Relaxed surfaces of HfH2Te (R-3m)

Miller indices refer to the conventional cell with roughly a = 3.6 Å, c = 30.5 Å. A slab's termination, or an adsorbate's site, needn't be the most stable one. Unless it was free, the lattice is the bulk crystal's, which may come from another functional.

A (0001) slab (4 H, 2 Hf and 2 Te atoms), relaxed in r2SCAN+rVV10:
8
Lattice="3.5778 0 0 -1.7889 3.0984 0 0 0 21.9298" pbc="T T F"
Te 0 0 7.499
Hf 1.789 1.033 9.472
H 0 2.066 9.664
H 0 0 10.402
H 1.789 1.033 11.527
H 0 2.066 12.266
Hf 0 0 12.458
Te 1.789 1.033 14.43
